Relaxed structures from a DFT study of the Au vacancy on Al-terminated P21/m AuAl(001)

They can include metastable forms and reference structures, such as a clean host or a free molecule. Learned potentials proposed many of the starting structures, and made any amorphous part.

A slab (Al56Au47), relaxed in r2SCAN with the first 40 atoms held:
103
Lattice="13.6802 0 0 6.8401 12.6613 0 0 0 25" pbc="T T F"
Al 4.275 3.178 6.5
Al 7.695 3.178 6.5
Al 11.115 3.178 6.5
Al 14.535 3.178 6.5
Al 7.695 9.508 6.5
Al 11.115 9.508 6.5
Al 14.535 9.508 6.5
Al 17.955 9.508 6.5
Al 2.565 0.207 7.404
Al 5.985 0.207 7.404
Al 9.405 0.207 7.404
Al 12.825 0.207 7.404
Al 5.985 6.538 7.404
Al 9.405 6.538 7.404
Al 12.825 6.538 7.404
Al 16.245 6.538 7.404
Au 2.565 4.121 8.419
Au 5.985 4.121 8.419
Au 9.405 4.121 8.419
Au 12.825 4.121 8.419
Au 5.985 10.452 8.419
Au 9.405 10.452 8.419
Au 12.825 10.452 8.419
Au 16.245 10.452 8.419
Au 4.275 1.717 8.666
Au 7.695 1.717 8.666
Au 11.115 1.717 8.666
Au 14.535 1.717 8.666
Au 7.695 8.048 8.666
Au 11.115 8.048 8.666
Au 14.535 8.048 8.666
Au 17.955 8.048 8.666
Al 4.275 5.631 9.682
Al 7.695 5.631 9.682
Al 11.115 5.631 9.682
Al 14.535 5.631 9.682
Al 7.695 11.962 9.682
Al 11.115 11.962 9.682
Al 14.535 11.962 9.682
Al 17.955 11.962 9.682
Al 6.016 2.563 10.595
Al 2.595 2.66 10.59
Al 9.421 2.673 10.623
Al 12.793 2.688 10.609
Al 5.932 8.913 10.586
Al 9.416 8.874 10.592
Al 16.272 8.934 10.598
Al 12.854 8.991 10.605
Au 0.851 1.038 11.645
Au 5.974 4.923 11.643
Au 9.389 11.241 11.602
Au 19.69 11.275 11.648
Au 4.27 1.011 11.694
Au 7.759 1.019 11.702
Au 11.133 1.048 11.721
Au 7.638 7.338 11.683
Au 14.541 7.34 11.706
Au 11.19 7.36 11.676
Au 16.311 11.3 11.716
Au 9.428 5.024 11.835
Au 16.313 4.973 11.792
Au 4.247 7.344 11.769
Au 12.834 11.32 11.829
Au 12.802 4.976 11.896
Al 14.578 3.364 12.775
Al 14.594 9.747 12.782
Al 4.298 3.353 12.89
Al 7.706 3.377 12.859
Al 11.071 3.384 12.928
Al 7.664 9.675 12.874
Al 11.116 9.698 12.861
Al 18.042 9.714 12.903
Al 2.523 0.334 13.601
Al 9.397 7.18 13.621
Al 12.966 0.256 13.691
Al 5.979 6.527 13.717
Al 9.468 0.369 13.778
Al 5.532 0.36 13.92
Al 16.01 7.063 13.903
Al 13.323 6.339 14.149
Au 9.379 10.377 14.705
Au 7.52 1.603 14.8
Au 5.982 4.096 14.821
Au 15.419 4.688 14.843
Au 11.441 7.966 14.846
Au 16.348 10.486 14.816
Au 11.315 1.741 14.917
Au 4.386 8.06 14.932
Au 6.08 10.484 14.921
Au 14.578 1.83 14.954
Au 9.303 3.794 14.952
Au 7.496 8.053 15.024
Au 14.206 8.645 14.964
Au 3.983 2.027 15.087
Al 12.932 3.807 15.158
Au 12.233 10.714 15.16
Al 4.024 5.504 15.529
Al 10.958 5.574 15.45
Al 14.392 11.825 15.577
Al 7.843 5.654 15.683
Al 18.052 12.048 15.832
Al 7.785 12.081 15.886
Al 10.492 12.341 16.099

A slab (Al56Au47), relaxed in r2SCAN with the first 40 atoms held:
103
Lattice="13.6802 0 0 6.8401 12.6613 0 0 0 25" pbc="T T F"
Al 4.275 3.178 6.5
Al 7.695 3.178 6.5
Al 11.115 3.178 6.5
Al 14.535 3.178 6.5
Al 7.695 9.508 6.5
Al 11.115 9.508 6.5
Al 14.535 9.508 6.5
Al 17.955 9.508 6.5
Al 2.565 0.207 7.404
Al 5.985 0.207 7.404
Al 9.405 0.207 7.404
Al 12.825 0.207 7.404
Al 5.985 6.538 7.404
Al 9.405 6.538 7.404
Al 12.825 6.538 7.404
Al 16.245 6.538 7.404
Au 2.565 4.121 8.419
Au 5.985 4.121 8.419
Au 9.405 4.121 8.419
Au 12.825 4.121 8.419
Au 5.985 10.452 8.419
Au 9.405 10.452 8.419
Au 12.825 10.452 8.419
Au 16.245 10.452 8.419
Au 4.275 1.717 8.666
Au 7.695 1.717 8.666
Au 11.115 1.717 8.666
Au 14.535 1.717 8.666
Au 7.695 8.048 8.666
Au 11.115 8.048 8.666
Au 14.535 8.048 8.666
Au 17.955 8.048 8.666
Al 4.275 5.631 9.682
Al 7.695 5.631 9.682
Al 11.115 5.631 9.682
Al 14.535 5.631 9.682
Al 7.695 11.962 9.682
Al 11.115 11.962 9.682
Al 14.535 11.962 9.682
Al 17.955 11.962 9.682
Al 5.906 2.54 10.609
Al 12.823 2.542 10.573
Al 2.611 2.696 10.602
Al 9.413 2.69 10.628
Al 9.393 8.947 10.602
Al 12.844 8.928 10.569
Al 6.007 8.996 10.602
Al 16.251 9.05 10.626
Au 5.959 4.914 11.621
Au 12.817 4.921 11.591
Au 12.828 11.268 11.635
Au 0.933 1.031 11.678
Au 7.684 1.029 11.668
Au 11.087 1.027 11.689
Au 11.149 7.337 11.677
Au 4.297 7.385 11.664
Au 7.669 7.352 11.703
Au 14.56 7.374 11.668
Au 4.169 1.003 11.793
Au 16.285 5.01 11.849
Au 9.397 11.262 11.758
Au 19.696 11.323 11.761
Au 9.428 4.992 11.894
Au 16.23 11.339 11.902
Al 14.509 3.357 12.802
Al 11.153 9.652 12.815
Al 4.262 3.359 12.947
Al 7.651 3.351 12.859
Al 11.177 3.362 12.924
Al 7.723 9.677 12.947
Al 17.984 9.697 12.878
Al 14.508 9.702 12.963
Al 12.982 6.478 13.643
Al 5.895 0.16 13.684
Al 9.359 0.966 13.706
Al 5.997 6.479 13.68
Al 9.447 7.19 13.688
Al 16.248 7.235 13.679
Al 13.166 0.341 13.816
Al 2.165 1.116 14.012
Au 2.335 3.659 14.84
Au 6.007 4.115 14.846
Au 13.023 4.093 14.811
Au 5.942 10.45 14.844
Au 11.471 1.739 14.943
Au 9.33 3.67 14.868
Au 9.603 9.877 14.854
Au 16.348 10.11 14.892
Au 12.686 10.443 14.854
Au 4.421 1.722 15.027
Au 7.351 1.629 15.075
Au 11.461 7.817 15.089
Au 4.543 7.971 15.061
Au 7.46 8.005 15.068
Au 14.317 8.093 15.108
Al 8.028 11.684 15.438
Al 10.981 5.396 15.542
Al 3.989 5.495 15.505
Al 14.694 11.845 15.539
Al 7.93 5.59 15.637
Al 10.791 11.99 15.624
Al 17.785 12.033 15.551
Al 14.799 5.686 15.718

A slab (Al56Au47), relaxed in r2SCAN with the first 40 atoms held:
103
Lattice="13.6802 0 0 6.8401 12.6613 0 0 0 25" pbc="T T F"
Al 4.275 3.178 6.5
Al 7.695 3.178 6.5
Al 11.115 3.178 6.5
Al 14.535 3.178 6.5
Al 7.695 9.508 6.5
Al 11.115 9.508 6.5
Al 14.535 9.508 6.5
Al 17.955 9.508 6.5
Al 2.565 0.207 7.404
Al 5.985 0.207 7.404
Al 9.405 0.207 7.404
Al 12.825 0.207 7.404
Al 5.985 6.538 7.404
Al 9.405 6.538 7.404
Al 12.825 6.538 7.404
Al 16.245 6.538 7.404
Au 2.565 4.121 8.419
Au 5.985 4.121 8.419
Au 9.405 4.121 8.419
Au 12.825 4.121 8.419
Au 5.985 10.452 8.419
Au 9.405 10.452 8.419
Au 12.825 10.452 8.419
Au 16.245 10.452 8.419
Au 4.275 1.717 8.666
Au 7.695 1.717 8.666
Au 11.115 1.717 8.666
Au 14.535 1.717 8.666
Au 7.695 8.048 8.666
Au 11.115 8.048 8.666
Au 14.535 8.048 8.666
Au 17.955 8.048 8.666
Al 4.275 5.631 9.682
Al 7.695 5.631 9.682
Al 11.115 5.631 9.682
Al 14.535 5.631 9.682
Al 7.695 11.962 9.682
Al 11.115 11.962 9.682
Al 14.535 11.962 9.682
Al 17.955 11.962 9.682
Al 5.966 2.592 10.602
Al 9.405 2.618 10.601
Al 12.845 2.592 10.602
Al 6.026 8.943 10.577
Al 9.405 8.931 10.613
Al 12.785 8.943 10.577
Al 16.245 8.934 10.614
Al 2.565 2.793 10.663
Au 0.92 1.047 11.693
Au 4.21 1.047 11.693
Au 7.698 1.017 11.695
Au 11.112 1.017 11.695
Au 5.977 4.936 11.666
Au 9.405 4.944 11.709
Au 12.832 4.936 11.667
Au 7.687 7.34 11.726
Au 11.124 7.34 11.726
Au 4.333 7.351 11.651
Au 14.477 7.351 11.651
Au 9.405 11.279 11.722
Au 12.799 11.277 11.662
Au 16.245 11.277 11.707
Au 19.692 11.277 11.661
Au 16.246 5.019 12.165
Al 4.301 3.36 12.941
Al 7.674 3.376 12.889
Al 11.135 3.376 12.89
Al 14.51 3.36 12.94
Al 7.704 9.689 12.902
Al 11.106 9.689 12.901
Al 14.492 9.704 12.887
Al 17.999 9.703 12.886
Al 16.245 7.296 13.611
Al 5.967 0.267 13.672
Al 12.842 0.266 13.672
Al 9.406 0.4 13.712
Al 6.002 6.547 13.75
Al 9.404 6.69 13.721
Al 2.565 0.427 13.769
Al 12.81 6.547 13.75
Au 9.404 4.057 14.848
Au 9.406 10.416 14.848
Au 16.246 10.41 14.779
Au 7.622 1.741 14.935
Au 11.189 1.742 14.936
Au 5.891 4.13 14.872
Au 12.92 4.13 14.871
Au 6.035 10.489 14.882
Au 12.773 10.489 14.882
Au 4.409 1.738 14.991
Au 14.401 1.737 14.99
Au 4.494 8.092 14.992
Au 7.659 8.054 14.962
Au 11.151 8.053 14.96
Au 14.316 8.093 14.993
Al 3.866 5.513 15.4
Al 14.945 5.514 15.402
Al 7.722 5.647 15.795
Al 11.087 5.645 15.793
Al 14.558 12.005 15.78
Al 17.933 12.006 15.782
Al 7.771 12.034 15.851
Al 11.039 12.034 15.852

A slab (Al56Au47), relaxed in r2SCAN with the first 40 atoms held:
103
Lattice="13.6802 0 0 6.8401 12.6613 0 0 0 25" pbc="T T F"
Al 4.275 3.178 6.5
Al 7.695 3.178 6.5
Al 11.115 3.178 6.5
Al 14.535 3.178 6.5
Al 7.695 9.508 6.5
Al 11.115 9.508 6.5
Al 14.535 9.508 6.5
Al 17.955 9.508 6.5
Al 2.565 0.207 7.404
Al 5.985 0.207 7.404
Al 9.405 0.207 7.404
Al 12.825 0.207 7.404
Al 5.985 6.538 7.404
Al 9.405 6.538 7.404
Al 12.825 6.538 7.404
Al 16.245 6.538 7.404
Au 2.565 4.121 8.419
Au 5.985 4.121 8.419
Au 9.405 4.121 8.419
Au 12.825 4.121 8.419
Au 5.985 10.452 8.419
Au 9.405 10.452 8.419
Au 12.825 10.452 8.419
Au 16.245 10.452 8.419
Au 4.275 1.717 8.666
Au 7.695 1.717 8.666
Au 11.115 1.717 8.666
Au 14.535 1.717 8.666
Au 7.695 8.048 8.666
Au 11.115 8.048 8.666
Au 14.535 8.048 8.666
Au 17.955 8.048 8.666
Al 4.275 5.631 9.682
Al 7.695 5.631 9.682
Al 11.115 5.631 9.682
Al 14.535 5.631 9.682
Al 7.695 11.962 9.682
Al 11.115 11.962 9.682
Al 14.535 11.962 9.682
Al 17.955 11.962 9.682
Al 5.942 2.6 10.592
Al 9.405 2.625 10.614
Al 12.867 2.599 10.591
Al 5.984 8.948 10.572
Al 9.405 8.911 10.601
Al 12.826 8.949 10.572
Al 2.564 2.832 10.672
Al 16.245 9.037 10.653
Au 7.657 1.026 11.68
Au 11.152 1.025 11.68
Au 0.936 1.051 11.682
Au 4.193 1.051 11.682
Au 5.95 4.938 11.652
Au 12.86 4.938 11.651
Au 7.647 7.337 11.684
Au 11.163 7.337 11.684
Au 4.289 7.376 11.668
Au 14.52 7.377 11.668
Au 9.405 11.26 11.687
Au 12.802 11.28 11.656
Au 19.686 11.278 11.656
Au 9.404 4.95 11.767
Au 16.245 11.346 11.901
Au 16.242 5.049 12.237
Al 7.64 3.363 12.892
Al 11.17 3.362 12.888
Al 7.694 9.672 12.879
Al 11.115 9.674 12.88
Al 14.476 9.716 12.926
Al 18.012 9.716 12.928
Al 4.28 3.355 12.956
Al 14.526 3.353 12.959
Al 9.406 6.902 13.604
Al 5.853 0.218 13.686
Al 12.96 0.215 13.687
Al 2.562 0.419 13.732
Al 9.404 0.925 13.667
Al 6.029 6.491 13.739
Al 12.775 6.491 13.739
Al 16.243 7.372 13.703
Au 9.409 3.776 14.813
Au 9.402 10.366 14.794
Au 5.899 4.116 14.87
Au 12.903 4.117 14.87
Au 16.242 10.096 14.863
Au 6.094 10.492 14.899
Au 12.719 10.494 14.898
Au 4.352 1.748 15.024
Au 7.412 1.687 15.019
Au 11.397 1.682 15.016
Au 14.455 1.749 15.028
Au 4.603 8.045 15.031
Au 7.622 8.03 14.982
Au 11.186 8.035 14.985
Au 14.203 8.043 15.03
Al 3.858 5.488 15.377
Al 14.946 5.487 15.377
Al 14.686 11.917 15.578
Al 17.805 11.913 15.575
Al 7.871 5.57 15.665
Al 10.937 5.576 15.671
Al 7.86 12.036 15.887
Al 10.949 12.034 15.883

A slab (Al56Au47), relaxed in r2SCAN with the first 40 atoms held:
103
Lattice="13.6802 0 0 6.8401 12.6613 0 0 0 25" pbc="T T F"
Al 4.275 3.178 6.5
Al 7.695 3.178 6.5
Al 11.115 3.178 6.5
Al 14.535 3.178 6.5
Al 7.695 9.508 6.5
Al 11.115 9.508 6.5
Al 14.535 9.508 6.5
Al 17.955 9.508 6.5
Al 2.565 0.207 7.404
Al 5.985 0.207 7.404
Al 9.405 0.207 7.404
Al 12.825 0.207 7.404
Al 5.985 6.538 7.404
Al 9.405 6.538 7.404
Al 12.825 6.538 7.404
Al 16.245 6.538 7.404
Au 2.565 4.121 8.419
Au 5.985 4.121 8.419
Au 9.405 4.121 8.419
Au 12.825 4.121 8.419
Au 5.985 10.452 8.419
Au 9.405 10.452 8.419
Au 12.825 10.452 8.419
Au 16.245 10.452 8.419
Au 4.275 1.717 8.666
Au 7.695 1.717 8.666
Au 11.115 1.717 8.666
Au 14.535 1.717 8.666
Au 7.695 8.048 8.666
Au 11.115 8.048 8.666
Au 14.535 8.048 8.666
Au 17.955 8.048 8.666
Al 4.275 5.631 9.682
Al 7.695 5.631 9.682
Al 11.115 5.631 9.682
Al 14.535 5.631 9.682
Al 7.695 11.962 9.682
Al 11.115 11.962 9.682
Al 14.535 11.962 9.682
Al 17.955 11.962 9.682
Al 2.618 2.642 10.572
Al 5.994 2.607 10.639
Al 12.846 2.61 10.607
Al 9.382 2.671 10.565
Al 6.019 8.882 10.581
Al 9.414 8.909 10.638
Al 12.761 8.938 10.566
Al 16.257 8.911 10.623
Au 19.655 11.245 11.599
Au 12.841 11.276 11.627
Au 0.955 1.046 11.683
Au 7.781 1.028 11.701
Au 11.06 1 11.674
Au 16.218 4.948 11.748
Au 9.362 4.996 11.736
Au 4.332 7.334 11.73
Au 14.424 7.35 11.652
Au 9.398 11.291 11.743
Au 4.254 1.013 11.755
Au 6.043 4.966 11.761
Au 7.693 7.344 11.763
Au 11.144 7.333 11.772
Au 16.291 11.257 11.759
Au 12.832 4.933 11.856
Al 11.051 3.337 12.71
Al 4.277 3.409 12.826
Al 14.543 9.703 12.839
Al 14.561 3.373 12.929
Al 7.679 9.692 12.854
Al 18.003 9.703 12.94
Al 11.115 9.785 12.861
Al 7.699 3.394 12.973
Al 12.934 0.303 13.509
Al 16.129 6.889 13.526
Al 6.172 0.256 13.623
Al 2.327 0.504 13.903
Al 9.328 0.476 13.854
Al 5.885 6.744 13.914
Al 9.912 6.408 13.995
Al 12.784 6.737 13.994
Au 4.432 1.688 14.793
Au 11.302 1.728 14.82
Au 7.985 7.913 14.783
Au 9.702 4.018 14.867
Au 5.714 4.243 14.878
Au 14.563 8.239 14.948
Au 10.995 8.466 14.945
Au 6.095 10.274 14.858
Au 12.952 10.537 14.872
Au 16.195 10.636 14.868
Au 9.12 10.678 14.908
Al 12.43 4.142 14.97
Au 17.764 8.156 15.026
Au 7.495 1.91 15.074
Au 14.854 5.207 15.086
Au 14.152 2.038 15.169
Al 7.792 5.462 15.541
Al 2.674 3.2 15.626
Al 3.767 5.717 15.691
Al 11.105 11.984 15.652
Al 18.121 12.005 15.695
Al 7.355 12.236 15.949
Al 14.524 12.19 15.98

A slab (Al56Au47), relaxed in r2SCAN with the first 40 atoms held:
103
Lattice="13.6802 0 0 6.8401 12.6613 0 0 0 25" pbc="T T F"
Al 4.275 3.178 6.5
Al 7.695 3.178 6.5
Al 11.115 3.178 6.5
Al 14.535 3.178 6.5
Al 7.695 9.508 6.5
Al 11.115 9.508 6.5
Al 14.535 9.508 6.5
Al 17.955 9.508 6.5
Al 2.565 0.207 7.404
Al 5.985 0.207 7.404
Al 9.405 0.207 7.404
Al 12.825 0.207 7.404
Al 5.985 6.538 7.404
Al 9.405 6.538 7.404
Al 12.825 6.538 7.404
Al 16.245 6.538 7.404
Au 2.565 4.121 8.419
Au 5.985 4.121 8.419
Au 9.405 4.121 8.419
Au 12.825 4.121 8.419
Au 5.985 10.452 8.419
Au 9.405 10.452 8.419
Au 12.825 10.452 8.419
Au 16.245 10.452 8.419
Au 4.275 1.717 8.666
Au 7.695 1.717 8.666
Au 11.115 1.717 8.666
Au 14.535 1.717 8.666
Au 7.695 8.048 8.666
Au 11.115 8.048 8.666
Au 14.535 8.048 8.666
Au 17.955 8.048 8.666
Al 4.275 5.631 9.682
Al 7.695 5.631 9.682
Al 11.115 5.631 9.682
Al 14.535 5.631 9.682
Al 7.695 11.962 9.682
Al 11.115 11.962 9.682
Al 14.535 11.962 9.682
Al 17.955 11.962 9.682
Al 12.839 2.548 10.559
Al 5.896 2.564 10.594
Al 9.415 2.585 10.609
Al 2.585 2.682 10.617
Al 12.807 8.904 10.591
Al 6.018 8.962 10.616
Al 9.419 8.973 10.607
Al 16.259 9.059 10.62
Au 5.943 4.929 11.624
Au 12.829 4.906 11.57
Au 12.818 11.261 11.64
Au 0.883 1.012 11.713
Au 7.627 1.01 11.666
Au 11.148 1.008 11.681
Au 9.428 4.93 11.695
Au 11.099 7.328 11.735
Au 4.278 7.381 11.682
Au 7.74 7.359 11.718
Au 14.58 7.369 11.651
Au 19.693 11.307 11.72
Au 4.185 1.006 11.798
Au 9.413 11.259 11.813
Au 16.284 4.988 11.867
Au 16.22 11.339 11.915
Al 14.503 3.328 12.845
Al 7.652 3.361 12.818
Al 11.172 3.386 12.924
Al 7.722 9.709 12.948
Al 11.132 9.685 12.862
Al 14.463 9.684 12.944
Al 17.983 9.706 12.881
Al 4.278 3.353 12.978
Al 9.406 0.919 13.603
Al 13.05 6.41 13.607
Al 5.887 0.187 13.722
Al 6.059 6.536 13.651
Al 16.214 7.293 13.723
Al 9.349 6.688 13.758
Al 13.255 0.235 13.932
Al 2.395 1.099 13.903
Au 9.293 4.063 14.78
Au 6.045 4.169 14.846
Au 11.353 7.872 14.795
Au 5.909 10.42 14.819
Au 11.47 1.724 14.874
Au 2.374 3.622 14.851
Au 13.046 4.043 14.859
Au 16.263 10.054 14.859
Au 12.664 10.468 14.89
Au 7.491 1.71 14.973
Au 8.425 11.625 15.015
Au 4.563 7.958 15.055
Au 7.565 8.116 15.065
Au 14.225 8.07 15.123
Au 4.545 1.781 15.156
Al 4.005 5.494 15.473
Al 14.716 11.903 15.518
Al 17.725 11.996 15.457
Al 9.663 9.489 15.577
Al 11.16 5.492 15.657
Al 14.813 5.66 15.719
Al 10.821 12.047 15.674
Al 7.719 5.727 15.9

A slab (Al56Au47), relaxed in r2SCAN with the first 40 atoms held:
103
Lattice="13.6802 0 0 6.8401 12.6613 0 0 0 25" pbc="T T F"
Al 4.275 3.178 6.5
Al 7.695 3.178 6.5
Al 11.115 3.178 6.5
Al 14.535 3.178 6.5
Al 7.695 9.508 6.5
Al 11.115 9.508 6.5
Al 14.535 9.508 6.5
Al 17.955 9.508 6.5
Al 2.565 0.207 7.404
Al 5.985 0.207 7.404
Al 9.405 0.207 7.404
Al 12.825 0.207 7.404
Al 5.985 6.538 7.404
Al 9.405 6.538 7.404
Al 12.825 6.538 7.404
Al 16.245 6.538 7.404
Au 2.565 4.121 8.419
Au 5.985 4.121 8.419
Au 9.405 4.121 8.419
Au 12.825 4.121 8.419
Au 5.985 10.452 8.419
Au 9.405 10.452 8.419
Au 12.825 10.452 8.419
Au 16.245 10.452 8.419
Au 4.275 1.717 8.666
Au 7.695 1.717 8.666
Au 11.115 1.717 8.666
Au 14.535 1.717 8.666
Au 7.695 8.048 8.666
Au 11.115 8.048 8.666
Au 14.535 8.048 8.666
Au 17.955 8.048 8.666
Al 4.275 5.631 9.682
Al 7.695 5.631 9.682
Al 11.115 5.631 9.682
Al 14.535 5.631 9.682
Al 7.695 11.962 9.682
Al 11.115 11.962 9.682
Al 14.535 11.962 9.682
Al 17.955 11.962 9.682
Al 6.01 2.582 10.58
Al 9.413 2.614 10.623
Al 12.784 2.632 10.568
Al 2.603 2.699 10.617
Al 5.975 8.923 10.605
Al 9.436 8.864 10.59
Al 16.261 8.938 10.597
Al 12.82 8.99 10.62
Au 0.863 1.02 11.643
Au 5.953 4.939 11.64
Au 9.391 11.238 11.58
Au 4.292 1.021 11.691
Au 7.708 1.01 11.717
Au 11.149 1.032 11.731
Au 9.442 4.966 11.736
Au 12.788 4.981 11.698
Au 4.252 7.34 11.733
Au 7.692 7.334 11.709
Au 14.532 7.351 11.694
Au 16.291 11.305 11.696
Au 19.704 11.282 11.706
Au 11.171 7.352 11.754
Au 12.823 11.315 11.838
Au 16.266 4.96 12.041
Al 14.443 3.325 12.718
Al 7.681 3.389 12.834
Al 14.58 9.761 12.808
Al 4.337 3.336 12.918
Al 7.709 9.688 12.896
Al 11.085 9.704 12.867
Al 18.015 9.713 12.87
Al 11.123 3.398 12.951
Al 2.575 0.275 13.576
Al 9.48 0.383 13.739
Al 12.878 0.368 13.745
Al 5.995 6.604 13.686
Al 9.372 6.747 13.748
Al 5.592 0.442 13.949
Al 13.154 6.534 13.908
Al 16.015 6.935 13.926
Au 7.608 1.686 14.815
Au 13.097 4.139 14.825
Au 11.288 7.98 14.849
Au 9.424 10.372 14.788
Au 16.358 10.524 14.815
Au 0.967 1.791 14.891
Au 5.996 4.114 14.852
Au 9.289 4.071 14.859
Al 15.813 4.185 14.944
Au 18.025 8.101 14.907
Au 6.021 10.521 14.881
Au 11.158 1.814 15.005
Au 7.596 8.086 14.979
Au 14.248 8.576 14.953
Au 3.898 2.053 15.088
Au 12.348 10.695 15.075
Al 11.163 5.528 15.605
Al 14.439 11.899 15.591
Al 4.179 5.66 15.664
Al 7.791 12.067 15.819
Al 7.673 5.723 15.857
Al 18.034 12.096 15.878
Al 10.599 12.317 16.054

A slab (Al56Au47), relaxed in r2SCAN with the first 40 atoms held:
103
Lattice="13.6802 0 0 6.8401 12.6613 0 0 0 25" pbc="T T F"
Al 4.275 3.178 6.5
Al 7.695 3.178 6.5
Al 11.115 3.178 6.5
Al 14.535 3.178 6.5
Al 7.695 9.508 6.5
Al 11.115 9.508 6.5
Al 14.535 9.508 6.5
Al 17.955 9.508 6.5
Al 2.565 0.207 7.404
Al 5.985 0.207 7.404
Al 9.405 0.207 7.404
Al 12.825 0.207 7.404
Al 5.985 6.538 7.404
Al 9.405 6.538 7.404
Al 12.825 6.538 7.404
Al 16.245 6.538 7.404
Au 2.565 4.121 8.419
Au 5.985 4.121 8.419
Au 9.405 4.121 8.419
Au 12.825 4.121 8.419
Au 5.985 10.452 8.419
Au 9.405 10.452 8.419
Au 12.825 10.452 8.419
Au 16.245 10.452 8.419
Au 4.275 1.717 8.666
Au 7.695 1.717 8.666
Au 11.115 1.717 8.666
Au 14.535 1.717 8.666
Au 7.695 8.048 8.666
Au 11.115 8.048 8.666
Au 14.535 8.048 8.666
Au 17.955 8.048 8.666
Al 4.275 5.631 9.682
Al 7.695 5.631 9.682
Al 11.115 5.631 9.682
Al 14.535 5.631 9.682
Al 7.695 11.962 9.682
Al 11.115 11.962 9.682
Al 14.535 11.962 9.682
Al 17.955 11.962 9.682
Al 6.026 2.632 10.567
Al 9.398 2.613 10.623
Al 12.801 2.583 10.58
Al 2.527 2.7 10.617
Al 9.374 8.864 10.59
Al 12.836 8.922 10.605
Al 16.23 8.938 10.597
Al 5.991 8.991 10.62
Au 4.266 1.021 11.642
Au 12.857 4.94 11.641
Au 9.419 11.239 11.58
Au 0.839 1.021 11.691
Au 7.662 1.032 11.731
Au 11.103 1.01 11.718
Au 6.023 4.981 11.698
Au 9.368 4.965 11.735
Au 11.118 7.334 11.709
Au 14.558 7.34 11.733
Au 4.279 7.351 11.693
Au 12.787 11.282 11.706
Au 16.2 11.305 11.696
Au 7.64 7.352 11.754
Au 19.668 11.315 11.838
Au 16.225 4.96 12.041
Al 4.367 3.325 12.718
Al 11.13 3.389 12.835
Al 17.91 9.761 12.808
Al 14.473 3.337 12.918
Al 7.726 9.704 12.868
Al 11.101 9.688 12.896
Al 14.475 9.714 12.87
Al 7.687 3.399 12.951
Al 2.556 0.276 13.577
Al 5.931 0.367 13.744
Al 9.331 0.382 13.739
Al 12.814 6.605 13.687
Al 9.437 6.744 13.747
Al 13.218 0.444 13.949
Al 5.658 6.536 13.907
Al 16.477 6.936 13.926
Au 11.201 1.687 14.815
Au 5.713 4.141 14.824
Au 7.524 7.981 14.849
Au 9.388 10.375 14.789
Au 16.133 10.523 14.815
Au 4.164 1.793 14.892
Au 9.52 4.071 14.858
Au 12.815 4.114 14.853
Al 2.997 4.185 14.943
Au 14.465 8.101 14.906
Au 12.788 10.52 14.881
Au 7.651 1.813 15.004
Au 11.21 8.086 14.978
Au 18.244 8.577 14.954
Au 1.233 2.053 15.088
Au 6.463 10.696 15.076
Al 7.646 5.529 15.606
Al 18.051 11.9 15.591
Al 14.631 5.661 15.664
Al 11.02 12.069 15.821
Al 11.136 5.723 15.856
Al 14.455 12.095 15.876
Al 8.211 12.319 16.055

A slab (Al56Au47), relaxed in r2SCAN with the first 40 atoms held:
103
Lattice="13.6802 0 0 6.8401 12.6613 0 0 0 25" pbc="T T F"
Al 4.275 3.178 6.5
Al 7.695 3.178 6.5
Al 11.115 3.178 6.5
Al 14.535 3.178 6.5
Al 7.695 9.508 6.5
Al 11.115 9.508 6.5
Al 14.535 9.508 6.5
Al 17.955 9.508 6.5
Al 2.565 0.207 7.404
Al 5.985 0.207 7.404
Al 9.405 0.207 7.404
Al 12.825 0.207 7.404
Al 5.985 6.538 7.404
Al 9.405 6.538 7.404
Al 12.825 6.538 7.404
Al 16.245 6.538 7.404
Au 2.565 4.121 8.419
Au 5.985 4.121 8.419
Au 9.405 4.121 8.419
Au 12.825 4.121 8.419
Au 5.985 10.452 8.419
Au 9.405 10.452 8.419
Au 12.825 10.452 8.419
Au 16.245 10.452 8.419
Au 4.275 1.717 8.666
Au 7.695 1.717 8.666
Au 11.115 1.717 8.666
Au 14.535 1.717 8.666
Au 7.695 8.048 8.666
Au 11.115 8.048 8.666
Au 14.535 8.048 8.666
Au 17.955 8.048 8.666
Al 4.275 5.631 9.682
Al 7.695 5.631 9.682
Al 11.115 5.631 9.682
Al 14.535 5.631 9.682
Al 7.695 11.962 9.682
Al 11.115 11.962 9.682
Al 14.535 11.962 9.682
Al 17.955 11.962 9.682
Al 9.439 8.853 10.547
Al 5.982 2.532 10.58
Al 9.423 2.544 10.612
Al 12.784 2.579 10.573
Al 2.522 2.651 10.631
Al 5.89 8.791 10.649
Al 12.817 8.877 10.628
Al 16.188 8.931 10.56
Au 9.409 11.208 11.54
Au 19.57 11.175 11.622
Au 0.806 0.998 11.675
Au 4.238 0.99 11.735
Au 7.683 0.987 11.735
Au 6.001 4.895 11.692
Au 9.428 4.946 11.692
Au 12.892 4.974 11.656
Au 7.751 7.295 11.709
Au 12.784 11.285 11.711
Au 16.327 11.283 11.672
Au 4.043 7.303 11.763
Au 11.086 7.329 11.753
Au 11.092 1.002 11.907
Au 16.139 4.909 11.945
Au 14.503 7.36 11.864
Al 11.215 3.433 12.743
Al 14.595 9.784 12.715
Al 4.292 3.35 12.785
Al 7.732 3.384 12.827
Al 7.715 9.655 12.76
Al 11.091 9.729 12.898
Al 14.379 3.327 12.977
Al 17.87 9.706 13.045
Al 5.854 6.76 13.464
Al 9.166 12.656 13.594
Al 12.904 0.17 13.668
Al 6.079 0.362 13.828
Al 9.56 6.699 13.88
Al 16.444 6.652 14.221
Al 13.876 7.796 14.516
Al 10.435 1.465 14.565
Au 9.631 4.219 14.726
Au 3.969 1.536 14.769
Au 7.943 1.828 14.809
Au 6.287 10.418 14.758
Au 13.134 10.545 14.794
Au 14.317 5.291 14.882
Au 7.607 7.874 14.884
Au 11.397 8.184 14.888
Au 15.865 9.496 14.943
Au 9.267 10.235 14.883
Au 1.069 1.734 15.025
Au 12.346 3.18 15.131
Al 2.78 3.85 15.093
Au 4.614 8.219 15.105
Al 11.791 5.702 15.245
Al 15.166 12.032 15.33
Au 4.877 5.347 15.416
Au 17.665 11.765 15.383
Al 5.838 3.04 15.471
Al 7.516 5.371 15.492
Al 11.088 11.771 15.612
Al 7.859 11.982 16.076
Al 12.54 0.84 16.364
